Relaxed crystal structures

CsTaS3 (P21), relaxed in r2SCAN+rVV10:
{"group": "P2_1", "cell": {"a": 7.291, "b": 6.007, "c": 7.298, "beta": 119.74}, "sites": [["Cs", "2a", 0.176, 0, 0.3364], ["Ta", "2a", 0.4561, 0.2845, 0.9487], ["S", "2a", 0.2061, 0.9855, 0.8609], ["S", "2a", 0.324, 0.5017, 0.662], ["S", "2a", 0.3379, 0.5001, 0.1386]]}

FrPaS3 (Pm-3m), relaxed in r2SCAN+rVV10:
{"group": "Pm-3m", "cell": {"a": 5.285}, "sites": [["Fr", "1a", 0, 0, 0], ["Pa", "1b", 0.5, 0.5, 0.5], ["S", "3c", 0, 0.5, 0.5]]}

RaHfS3 (Pnma), relaxed in r2SCAN+rVV10:
{"group": "Pnma", "cell": {"a": 7.05, "b": 9.97, "c": 7.111}, "sites": [["Ra", "4c", 0.0074, 0.25, 0.9986], ["Hf", "4b", 0, 0, 0.5], ["S", "4c", 0.4999, 0.25, 0.0409], ["S", "8d", 0.2595, 0.0211, 0.7407]]}
